Relaxed structures from a DFT study of the asymmetric 78° grain boundary (1 -3 -1)/(-4 2 -1) in MnP-type RhSi

They can include metastable forms and reference structures, such as a clean host or a free molecule. Learned potentials proposed many of the starting structures, and made any amorphous part.

A form of the boundary (128 Rh and 128 Si atoms), relaxed in r2SCAN:
256
Lattice="8.3769 0 -0.0045 -2.3802 12.9256 -0.0073 3.106 -0.5894 32.7256" pbc="T T T"
Rh 3.828 3.425 0.042
Rh 1.573 5.063 0.447
Si -1.533 11.205 0.366
Si -0.825 5.291 0.517
Si 3.225 11.688 0.493
Si 3.942 5.77 0.63
Rh 0.829 11.916 0.551
Rh 0.959 0.633 0.963
Rh 0.238 7.471 1.075
Si 5.641 2.346 1.388
Si 2.014 2.815 1.496
Rh 6.365 9.118 1.46
Si 3.976 9.35 1.519
Rh -0.377 3.041 1.612
Si 0.34 9.827 1.631
Rh 5.746 4.688 1.993
Rh 5.029 11.525 2.083
Si 2.053 6.394 2.388
Rh 5.154 0.247 2.475
Si 2.756 0.476 2.54
Si 6.804 6.876 2.513
Si 7.513 0.94 2.649
Rh 4.416 7.11 2.595
Rh 2.159 8.75 2.994
Rh 3.815 2.658 3.084
Si -1.545 10.45 3.408
Rh 1.574 4.294 3.5
Si 3.2 10.946 3.514
Si 7.549 4.534 3.551
Si 3.92 4.995 3.63
Rh 0.804 11.157 3.594
Rh -1.432 12.809 4.021
Rh 0.232 6.688 4.093
Si 5.618 1.611 4.41
Si 1.992 2.067 4.524
Rh 6.376 8.357 4.55
Si 3.991 8.645 4.52
Rh 7.97 2.303 4.604
Si 0.307 9.048 4.601
Rh 5.722 3.966 5.041
Rh 5.019 10.777 5.106
Si 2.091 5.628 5.408
Si 6.781 6.118 5.532
Rh 2.758 12.435 5.468
Rh 4.404 6.379 5.562
Si 0.361 12.627 5.606
Si 7.477 0.175 5.676
Rh 2.121 8.016 5.93
Rh 3.821 1.922 6.108
Si 6.807 9.745 6.51
Rh 1.608 3.532 6.598
Si 7.579 3.777 6.551
Si 3.2 10.324 6.622
Rh 0.823 10.471 6.553
Si 3.924 4.31 6.794
Rh 0.312 5.906 7.05
Rh -1.539 12.077 7.08
Si 4.02 7.894 7.318
Si 1.924 1.223 7.408
Si 5.519 0.888 7.51
Rh 7.9 1.588 7.473
Rh 6.473 7.603 7.479
Si 0.405 8.177 7.536
Rh 5.739 3.332 7.958
Rh 5.015 10.107 8.104
Si 2.185 5.388 8.554
Rh 4.565 5.909 8.621
Si 1.23 11.2 8.707
Si 7.139 5.211 8.793
Rh 2.379 8.989 8.754
Si 4.876 12.431 8.878
Si 1.389 3.097 9.022
Rh -0.62 9.645 9.075
Si 4.935 8.181 9.474
Rh 0.88 0.58 9.593
Rh 4.944 -0.117 9.671
Si 3.168 1.381 9.655
Si 5.561 2.229 10.016
Rh 3.553 3.726 10.004
Rh 7.743 3.189 10.095
Rh 6.777 7.033 10.35
Rh 2.601 6.618 10.543
Si 0.661 8.119 10.47
Si -1.054 11.397 10.622
Si 4.885 5.617 11.027
Rh 1.321 10.473 11.011
Si 3.189 8.922 11.057
Rh 5.619 9.739 11.083
Rh 6.873 0.782 11.486
Si 7.462 4.995 11.512
Si 9.097 1.775 11.643
Rh 2.656 0.215 11.661
Si 3.246 2.559 12.041
Rh 1.353 4.086 11.986
Si 2.643 12.252 12.041
Rh 5.569 3.539 12.09
Rh 0.296 6.851 12.465
Rh 4.433 7.442 12.558
Si 6.791 8.38 12.626
Si 5.145 11.629 12.553
Si 2.564 5.959 12.948
Si 0.915 9.193 13
Rh 7.459 10.76 13.006
Rh 3.296 10.149 13.076
Rh 4.521 1.139 13.533
Rh 8.687 0.547 13.642
Si 6.82 2.091 13.611
Si 5.132 5.345 13.63
Si 0.954 2.918 14.016
Rh 7.486 4.476 13.971
Rh 3.303 3.863 14.1
Si 0.274 12.609 14.069
Rh 2.117 7.759 14.504
Rh 6.321 7.178 14.639
Si 2.792 11.95 14.646
Si 4.461 8.728 14.681
Si 0.265 6.324 15.028
Si 6.973 9.534 15.027
Rh 5.13 11.081 15.012
Rh 0.933 10.48 15.127
Rh 2.14 1.486 15.568
Si 2.786 5.657 15.631
Rh 6.347 0.889 15.651
Si 4.481 2.428 15.678
Si 6.992 3.262 16.019
Rh 5.152 4.804 16.048
Si 8.659 0.025 16.066
Rh 0.937 4.202 16.14
Rh 8.148 8.113 16.587
Rh 3.933 7.511 16.679
Si 2.093 9.053 16.708
Si 0.426 12.289 16.661
Si 4.604 9.887 17.049
Si 6.3 6.658 17.096
Rh 2.739 11.425 17.076
Rh 6.945 10.828 17.158
Rh 8.152 1.835 17.6
Rh 3.955 1.234 17.715
Si 2.112 2.78 17.7
Si 8.82 5.99 17.699
Si 4.624 3.586 18.046
Si 6.294 0.365 18.081
Rh 2.765 5.136 18.088
Rh 6.968 4.555 18.222
Rh 5.782 8.451 18.626
Si 8.811 -0.294 18.658
Si 8.131 9.397 18.711
Rh 1.599 7.839 18.756
Si 3.953 6.969 19.097
Si 2.265 10.224 19.116
Rh 0.398 11.767 19.085
Rh 4.564 11.175 19.194
Rh 1.626 1.555 19.721
Rh 5.79 2.166 19.651
Si 8.17 3.121 19.727
Si 6.521 6.355 19.779
Si 2.294 3.935 20.1
Si 3.94 0.686 20.174
Rh 4.652 4.873 20.169
Rh 8.789 5.463 20.262
Rh 3.516 8.776 20.637
Si 6.442 0.063 20.685
Rh 7.733 8.228 20.741
Si 5.839 9.755 20.686
Si 8.365 10.54 21.079
Rh 6.429 12.1 21.066
Si 1.623 7.32 21.215
Rh 2.212 11.533 21.241
Rh 3.466 2.575 21.644
Rh 7.764 1.841 21.716
Si 5.896 3.393 21.67
Si 4.2 6.697 21.7
Si 10.139 0.918 22.105
Rh 6.484 5.696 22.183
Si 8.424 4.196 22.257
Rh 2.308 5.282 22.377
Rh 1.343 9.126 22.632
Rh 5.532 8.589 22.723
Si 3.524 10.085 22.711
Si 5.917 10.933 23.072
Rh 8.205 11.735 23.134
Rh 4.141 12.431 23.055
Si 4.15 4.134 23.253
Rh 9.705 2.669 23.652
Si 7.696 9.218 23.704
Si 4.209 -0.116 23.849
Si 1.946 7.104 23.934
Si 7.855 1.114 24.02
Rh 6.706 3.325 23.973
Rh 4.52 6.405 24.106
Si 6.901 6.926 24.173
Rh 4.07 2.208 24.623
Rh 3.346 8.983 24.769
Si 8.68 4.138 25.191
Rh 2.612 4.712 25.247
Si 3.566 11.426 25.217
Rh 1.185 10.727 25.254
Si 7.161 11.091 25.319
Si 5.065 4.421 25.409
Rh 10.624 0.238 25.647
Rh 8.773 6.408 25.677
Si 5.161 8.004 25.933
Si 5.886 1.991 26.105
Rh 7.477 8.782 26.129
Rh 8.262 1.844 26.174
Si 2.279 2.569 26.217
Si 1.506 8.538 26.176
Rh 5.264 10.393 26.619
Rh 6.965 4.299 26.796
Si 8.724 -0.313 27.121
Si 1.608 12.14 27.051
Rh 4.681 5.935 27.164
Si 2.304 6.197 27.195
Rh 6.327 -0.12 27.259
Si 6.994 6.686 27.319
Rh 4.066 1.538 27.62
Rh 3.363 8.349 27.686
Si 8.778 3.267 28.126
Rh 1.116 10.011 28.123
Si 5.094 3.67 28.207
Rh 2.71 3.957 28.177
Si 7.093 10.247 28.203
Si 3.467 10.704 28.317
Rh 8.854 5.627 28.633
Rh 10.518 -0.494 28.706
Rh 8.281 1.158 29.133
Si 5.165 7.319 29.097
Si 5.885 1.369 29.213
Si 1.536 7.78 29.176
Rh 7.511 8.02 29.227
Si 10.63 1.864 29.318
Rh 5.27 9.657 29.642
Rh 6.926 3.564 29.733
Rh 4.669 5.205 30.132
Si 1.572 11.375 30.078
Si 2.281 5.439 30.213
Si 6.329 11.839 30.187
Si 7.032 5.921 30.339
Rh 3.931 12.067 30.252
Rh 4.056 0.789 30.644
Rh 3.339 7.627 30.734
Si 8.745 2.487 31.096
Rh 9.462 9.274 31.115
Si 5.109 2.964 31.208
Si 7.071 9.5 31.231
Rh 2.72 3.196 31.267
Si 3.444 9.969 31.339
Rh 8.848 4.843 31.652
Rh 8.126 11.681 31.764
Si 5.144 6.545 32.097
Rh 8.256 0.399 32.176
Si 5.86 0.627 32.234
Si 9.911 7.023 32.21
Rh 7.512 7.251 32.28
Si 10.618 1.11 32.361
Rh 5.258 8.89 32.685

A form of the boundary (128 Rh and 128 Si atoms), relaxed in r2SCAN:
256
Lattice="8.3769 0 -0.0007 -2.3802 12.9256 0.0119 3.0848 -0.6336 32.7248" pbc="T T T"
Rh 3.828 3.425 0.042
Rh 1.573 5.063 0.447
Si -1.533 11.205 0.366
Si -0.825 5.291 0.517
Si 3.225 11.688 0.493
Si 3.942 5.77 0.63
Rh 0.829 11.916 0.551
Rh 0.959 0.634 0.962
Rh 0.238 7.471 1.075
Si 5.641 2.346 1.388
Si 2.014 2.815 1.496
Rh 6.366 9.118 1.461
Si 3.976 9.35 1.519
Rh -0.377 3.041 1.612
Si 0.34 9.827 1.632
Rh 5.746 4.688 1.993
Rh 5.029 11.525 2.082
Si 2.053 6.394 2.388
Rh 5.154 0.247 2.475
Si 2.755 0.475 2.54
Si 6.804 6.876 2.514
Si 7.514 0.939 2.648
Rh 4.416 7.11 2.595
Rh 2.159 8.751 2.995
Rh 3.815 2.657 3.084
Si -1.545 10.45 3.409
Rh 1.574 4.294 3.5
Si 3.2 10.946 3.515
Si 7.549 4.535 3.551
Si 3.92 4.996 3.63
Rh 0.804 11.156 3.595
Rh -1.433 12.808 4.021
Rh 0.231 6.688 4.094
Si 5.618 1.611 4.41
Si 1.992 2.066 4.523
Si 3.991 8.645 4.52
Rh 7.97 2.303 4.603
Rh 6.375 8.357 4.551
Si 0.307 9.047 4.603
Rh 5.722 3.965 5.04
Rh 5.02 10.777 5.108
Si 2.091 5.628 5.408
Si 6.78 6.118 5.532
Rh 2.758 12.434 5.468
Rh 4.403 6.379 5.563
Si 0.361 12.627 5.606
Si 7.478 0.174 5.675
Rh 2.12 8.016 5.93
Rh 3.822 1.921 6.107
Si 7.579 3.776 6.549
Si 6.805 9.744 6.512
Rh 1.607 3.531 6.595
Si 3.2 10.328 6.627
Rh 0.824 10.47 6.554
Si 3.923 4.309 6.793
Rh 0.312 5.906 7.048
Rh -1.537 12.075 7.085
Si 4.02 7.898 7.318
Si 1.925 1.224 7.41
Si 5.518 0.888 7.51
Rh 7.899 1.586 7.472
Rh 6.473 7.601 7.481
Si 0.404 8.176 7.536
Rh 5.739 3.332 7.956
Rh 5.015 10.104 8.108
Si 2.182 5.394 8.554
Rh 4.564 5.908 8.617
Si 1.218 11.207 8.707
Si 7.139 5.212 8.791
Rh 2.374 8.995 8.751
Si 4.873 12.431 8.88
Si 1.387 3.101 9.017
Rh -0.622 9.648 9.074
Si 4.923 8.175 9.481
Rh 0.876 0.581 9.59
Rh 4.939 -0.114 9.67
Si 3.164 1.386 9.655
Si 5.558 2.232 10.015
Rh 3.55 3.729 10.004
Rh 7.741 3.191 10.094
Rh 6.776 7.035 10.348
Rh 2.603 6.626 10.54
Si 0.658 8.122 10.468
Si -1.057 11.399 10.621
Si 4.884 5.619 11.026
Rh 1.317 10.478 11.011
Si 3.184 8.93 11.057
Rh 5.617 9.742 11.081
Rh 6.871 0.782 11.483
Si 7.461 4.998 11.511
Si 9.094 1.778 11.643
Rh 2.653 0.217 11.661
Si 3.243 2.562 12.04
Rh 1.351 4.09 11.985
Si 2.64 12.256 12.042
Rh 5.567 3.542 12.088
Rh 0.294 6.855 12.463
Rh 4.432 7.446 12.555
Si 6.789 8.383 12.625
Si 5.142 11.63 12.553
Si 2.562 5.963 12.946
Si 0.912 9.196 13
Rh 7.456 10.763 13.005
Rh 3.291 10.152 13.077
Rh 4.518 1.143 13.533
Rh 8.683 0.551 13.641
Si 6.817 2.094 13.609
Si 5.13 5.349 13.628
Si 0.951 2.921 14.015
Rh 7.483 4.48 13.97
Rh 3.3 3.867 14.099
Si 0.27 12.612 14.068
Rh 2.115 7.763 14.503
Rh 6.317 7.182 14.638
Si 2.788 11.954 14.646
Si 4.458 8.732 14.68
Si 0.262 6.328 15.027
Si 6.97 9.538 15.027
Rh 5.126 11.084 15.012
Rh 0.93 10.483 15.127
Rh 2.138 1.49 15.567
Si 2.783 5.66 15.63
Rh 6.344 0.893 15.65
Si 4.478 2.432 15.678
Si 6.989 3.266 16.018
Rh 5.148 4.807 16.048
Si 8.657 0.029 16.065
Rh 0.934 4.206 16.139
Rh 8.145 8.116 16.587
Rh 3.93 7.515 16.678
Si 2.09 9.056 16.707
Si 0.422 12.293 16.661
Si 4.601 9.89 17.048
Si 6.296 6.662 17.096
Rh 2.735 11.429 17.076
Rh 6.941 10.832 17.158
Rh 8.149 1.839 17.599
Rh 3.952 1.237 17.714
Si 2.109 2.784 17.698
Si 8.817 5.994 17.699
Si 4.621 3.59 18.046
Si 6.291 0.368 18.08
Rh 2.762 5.14 18.088
Rh 6.964 4.559 18.222
Rh 5.779 8.455 18.626
Si 8.808 -0.29 18.657
Si 8.128 9.4 18.711
Rh 1.596 7.842 18.755
Si 3.949 6.973 19.097
Si 2.262 10.228 19.117
Rh 0.395 11.771 19.084
Rh 4.561 11.179 19.192
Rh 5.788 2.169 19.649
Rh 1.622 1.559 19.72
Si 8.167 3.125 19.726
Si 6.516 6.359 19.78
Si 2.29 3.939 20.1
Si 3.936 0.691 20.172
Rh 4.647 4.876 20.171
Rh 8.785 5.467 20.262
Rh 3.512 8.78 20.637
Si 6.439 0.065 20.684
Rh 7.728 8.232 20.74
Si 5.836 9.76 20.685
Si -0.015 10.544 21.082
Rh 6.425 12.105 21.065
Si 1.618 7.324 21.215
Rh 2.208 11.54 21.243
Rh 3.462 2.579 21.645
Rh 7.761 1.844 21.714
Si 5.895 3.392 21.669
Si 4.195 6.703 21.7
Si 10.136 0.922 22.104
Rh 6.476 5.696 22.186
Si 8.421 4.2 22.257
Rh 2.303 5.287 22.378
Rh 1.337 9.131 22.632
Rh 5.528 8.593 22.722
Si 3.52 10.09 22.711
Si 5.915 10.936 23.07
Rh 8.203 11.74 23.135
Rh 4.14 12.436 23.056
Si 4.156 4.147 23.245
Rh 9.7 2.674 23.651
Si 7.692 9.22 23.708
Si 4.205 -0.109 23.846
Si 1.94 7.11 23.935
Si 7.86 1.114 24.018
Rh 6.705 3.327 23.974
Rh 4.515 6.414 24.108
Si 6.897 6.927 24.172
Rh 4.064 2.218 24.617
Rh 3.339 8.99 24.769
Si 8.675 4.146 25.19
Rh 2.606 4.721 25.245
Si 3.56 11.434 25.215
Rh 1.18 10.735 25.254
Si 7.154 11.098 25.316
Si 5.059 4.424 25.408
Rh 10.615 0.247 25.641
Rh 8.767 6.415 25.678
Si 5.156 8.012 25.933
Si 5.878 1.994 26.099
Rh 7.472 8.791 26.131
Rh 8.255 1.852 26.171
Si 2.273 2.577 26.214
Si 1.499 8.546 26.176
Rh 5.257 10.4 26.619
Rh 6.959 4.306 26.795
Si 8.718 -0.305 27.12
Si 1.601 12.147 27.05
Rh 4.676 5.942 27.162
Si 2.299 6.204 27.194
Rh 6.321 -0.113 27.258
Si 6.988 6.693 27.318
Rh 4.059 1.545 27.617
Rh 3.357 8.356 27.685
Si 8.772 3.274 28.123
Rh 1.109 10.019 28.122
Si 5.088 3.677 28.205
Rh 2.703 3.964 28.175
Si 7.087 10.255 28.202
Si 3.46 10.711 28.316
Rh 8.848 5.634 28.632
Rh 10.511 -0.486 28.704
Rh 8.275 1.165 29.131
Si 5.158 7.326 29.095
Si 5.878 1.376 29.211
Si 1.53 7.787 29.175
Rh 7.504 8.027 29.226
Si 10.624 1.872 29.317
Rh 5.263 9.665 29.641
Rh 6.919 3.571 29.731
Rh 4.663 5.211 30.13
Si 1.565 11.383 30.077
Si 2.275 5.446 30.212
Si 6.324 11.846 30.186
Si 7.026 5.927 30.338
Rh 3.925 12.075 30.25
Rh 4.05 0.797 30.643
Rh 3.333 7.634 30.732
Si 8.739 2.495 31.094
Rh 9.456 9.281 31.114
Si 5.102 2.971 31.206
Si 7.065 9.507 31.23
Rh 2.713 3.204 31.265
Si 3.438 9.976 31.338
Rh 8.841 4.851 31.65
Rh 8.12 11.688 31.764
Si 5.137 6.552 32.096
Rh 8.25 0.406 32.174
Si 5.854 0.634 32.232
Si 9.904 7.03 32.209
Rh 7.505 7.258 32.278
Si 10.611 1.117 32.359
Rh 5.251 8.897 32.684

A form of the boundary (128 Rh and 128 Si atoms), relaxed in r2SCAN:
256
Lattice="8.3769 0 0 -2.3802 12.9256 0.0117 -2.1549 -5.6478 32.5482" pbc="T T T"
Si 0.969 3.287 0
Si 5.731 3.741 0.106
Rh 2.636 9.889 0.086
Rh 0.382 11.53 0.482
Rh 2.034 5.445 0.557
Si 7.42 0.307 0.878
Si 3.822 0.804 1.008
Rh -0.213 7.09 0.984
Si 5.764 7.317 1.016
Rh 1.418 1.012 1.087
Si 2.143 7.789 1.131
Rh 7.534 2.656 1.444
Rh -1.566 9.49 1.611
Si 3.847 4.354 1.883
Si 0.214 4.825 2.004
Rh 6.197 5.08 2.034
Rh 4.58 11.15 2.015
Si 2.194 11.408 2.029
Si -1.471 11.849 2.117
Rh 3.945 6.715 2.516
Rh 5.62 0.629 2.616
Si 0.24 8.437 2.93
Rh 3.372 2.27 2.996
Si 0.945 2.486 3.031
Si 4.978 8.896 3.015
Si 5.742 2.986 3.149
Rh 2.601 9.163 3.083
Rh 0.346 10.801 3.466
Rh 2.014 4.647 3.615
Si 7.419 -0.449 3.967
Rh -0.243 6.301 3.966
Si 3.812 0.078 4.074
Rh 1.417 0.296 4.052
Si 5.768 6.564 4.064
Si 2.094 7.003 4.094
Rh 7.523 1.867 4.587
Rh -1.575 8.725 4.596
Si 3.885 3.648 4.896
Si 0.181 4.014 5
Si -1.484 11.061 5.031
Rh 6.19 4.315 5.079
Rh 4.597 10.37 5.074
Si 2.148 10.58 5.053
Rh 3.955 5.982 5.466
Rh 5.643 -0.131 5.7
Rh 2.613 8.395 5.933
Rh 3.472 1.634 6.044
Si 0.085 7.684 5.969
Si 1.014 1.639 6.1
Rh 2.713 -0.943 6.185
Si 5.019 8.199 6.292
Si 5.876 2.307 6.374
Rh 1.985 3.88 6.553
Rh -0.28 5.518 6.884
Si 1.997 6.269 6.92
Si 5.664 5.782 7.098
Rh -1.715 10.015 7.205
Si 4.715 11.486 7.271
Rh 2.343 10.707 7.479
Rh -0.767 0.969 7.648
Si 4.408 0.2 7.696
Si 1.149 -0.496 7.847
Si 0.577 9.146 7.792
Si 3.912 3.123 7.96
Si 0.118 3.194 8.044
Si 3.061 8.46 8.316
Rh 6.245 3.715 8.404
Rh 3.666 5.431 8.366
Rh 5.32 7.677 8.764
Si -1.202 6.159 8.945
Rh 1.085 6.962 9.006
Rh 4.345 10.284 9.348
Rh -0.023 10.909 9.337
Rh 1.935 3.361 9.377
Si 4.83 -1.294 9.669
Si 7.263 -0.328 9.745
Rh 5.414 1.166 9.681
Si 3.177 1.494 9.732
Si -1.828 9.442 9.829
Rh 1.076 0.632 9.986
Rh -0.167 4.712 10.499
Si 2.319 5.529 10.48
Si 0.676 8.787 10.501
Rh 4.28 3.881 10.625
Si 4.872 6.278 10.746
Si 6.499 3.127 10.84
Rh 3.058 7.917 10.779
Rh -1.214 7.381 10.996
Rh 0.008 -1.69 11.39
Si 0.604 2.573 11.43
Si 2.258 -0.741 11.548
Rh 1.681 10.655 11.609
Si 4.825 0.145 11.872
Rh -1.194 1.044 11.911
Si 4.134 9.792 11.857
Rh 2.848 1.623 12.029
Rh 6.054 4.966 12.45
Rh 1.829 4.368 12.494
Si -1.722 9.155 12.509
Si -0.026 5.934 12.572
Si 4.177 3.478 12.95
Si 2.513 6.743 12.852
Rh 0.632 8.265 12.941
Rh 4.835 7.666 12.963
Rh 6.004 -1.341 13.418
Si -0.067 -0.391 13.532
Si -1.684 2.83 13.514
Rh 1.8 -1.942 13.584
Rh 0.622 1.97 13.922
Si 2.457 0.376 13.99
Rh 4.843 1.373 14.019
Si 1.799 10.105 13.988
Rh 3.691 5.286 14.432
Si 4.34 9.457 14.509
Rh -0.498 4.682 14.571
Si -2.369 6.242 14.56
Si 1.831 3.818 14.948
Si 0.152 7.043 14.943
Rh 2.507 7.996 15.037
Rh -1.724 8.589 14.954
Rh 3.691 -1.015 15.489
Rh -0.508 -1.61 15.563
Si 6.022 -0.061 15.578
Si 4.347 3.162 15.561
Si 1.828 -2.483 15.989
Si 0.158 0.747 15.956
Rh -1.685 2.292 15.963
Rh 2.485 1.695 16.066
Rh 1.357 5.613 16.487
Rh 5.527 5.015 16.59
Si 3.684 6.56 16.597
Si 2.013 9.791 16.564
Si -0.506 4.145 16.992
Si -2.181 7.368 16.975
Rh 4.35 8.917 16.991
Rh 0.151 8.323 17.064
Rh 1.334 -0.689 17.516
Rh 5.566 -1.282 17.599
Si 3.69 0.264 17.61
Si 2.011 3.49 17.605
Si -0.498 -2.149 18.044
Si 6.211 1.066 17.993
Rh 4.34 2.625 17.982
Rh 0.15 2.021 18.121
Rh -1.001 5.935 18.535
Si 2.042 -2.798 18.565
Rh 3.22 5.337 18.631
Si 1.385 6.931 18.563
Si 5.526 4.477 19.039
Si 3.909 7.698 19.022
Rh 2.041 9.249 18.969
Rh -2.163 8.649 19.135
Rh 3.21 -0.958 19.612
Rh -0.993 -0.359 19.591
Si -0.335 3.829 19.603
Si 1.329 0.565 19.702
Si 5.564 -1.848 20.044
Si 3.867 1.373 19.981
Rh -2.212 2.341 20.103
Rh 2.013 2.939 20.059
Rh 0.994 5.684 20.524
Rh 5.036 6.263 20.642
Si -0.292 -2.484 20.697
Si -0.984 7.163 20.681
Rh 2.16 -3.347 20.944
Si 1.584 8.048 21.005
Si 3.238 4.734 21.124
Rh 3.833 8.997 21.164
Rh 5.055 -0.073 21.557
Si -2.658 4.18 21.713
Rh 0.783 -0.61 21.775
Si -1.03 1.029 21.807
Rh -0.438 3.426 21.928
Si 3.166 -1.479 22.052
Si 1.523 1.778 22.073
Rh 4.009 2.595 22.054
Rh 2.765 6.675 22.567
Si 5.67 -2.135 22.724
Si 0.664 5.813 22.822
Si -3.421 7.636 22.808
Rh -1.572 6.141 22.872
Si -0.988 8.601 22.884
Rh 3.864 -3.601 23.216
Rh -0.504 -2.976 23.205
Rh 1.906 3.947 23.177
Rh 2.756 0.345 23.547
Si 5.044 1.148 23.608
Rh -1.478 -0.37 23.789
Rh -2.404 3.593 24.149
Si 0.781 -1.152 24.237
Rh 0.176 1.876 24.187
Si 3.724 4.113 24.509
Si -0.071 4.184 24.593
Si 2.693 7.804 24.706
Si 3.265 -1.839 24.761
Rh 4.609 6.338 24.905
Si -0.567 7.107 24.857
Rh 1.498 -3.4 25.074
Si -0.873 -4.178 25.283
Rh 5.556 -2.707 25.349
Si -1.822 1.525 25.455
Si 1.845 1.039 25.633
Rh 4.122 1.79 25.669
Rh 1.857 3.428 26.001
Si -2.034 5.001 26.18
Si -1.177 -0.891 26.261
Rh 1.129 8.251 26.368
Rh 0.37 5.674 26.509
Si 2.827 5.668 26.453
Rh 1.229 -1.088 26.62
Si 3.757 -0.377 26.584
Rh -1.801 7.438 26.853
Rh -0.113 1.326 27.088
Si 5.325 -3.754 27.522
Si 1.694 -3.273 27.5
Rh -0.756 -3.062 27.48
Rh -2.348 2.992 27.474
Si 3.661 3.293 27.554
Si -0.043 3.659 27.657
Rh 5.417 -1.418 27.957
Rh -3.682 5.44 27.966
Si 1.747 0.304 28.459
Si -1.927 0.744 28.49
Rh 2.425 7.012 28.501
Si 0.029 7.229 28.48
Rh 4.085 1.006 28.587
Si -3.577 7.756 28.586
Rh 1.828 2.66 28.938
Rh 3.496 -3.493 29.087
Si -1.9 4.321 29.405
Rh 1.241 -1.856 29.47
Si -1.137 -1.588 29.538
Si 2.897 4.821 29.522
Si 3.602 -1.13 29.623
Rh 0.47 5.037 29.557
Rh -1.778 6.679 29.937
Rh -0.103 0.592 30.037
Si 5.313 -4.542 30.436
Si 1.647 -4.1 30.524
Rh -0.738 -3.843 30.538
Rh -2.355 2.228 30.519
Si 3.627 2.482 30.55
Si -0.005 2.954 30.671
Rh 5.407 -2.183 30.943
Rh -3.692 4.652 31.109
Si 1.699 -0.482 31.422
Si -1.922 -0.009 31.537
Rh 2.424 6.295 31.467
Si 0.019 6.504 31.546
Rh 4.054 0.218 31.569
Si -3.578 7 31.675
Rh 1.808 1.862 31.996
Rh 3.46 -4.223 32.071
Si -1.889 3.567 32.447
Rh 1.205 -2.582 32.467
Si 2.872 4.021 32.553
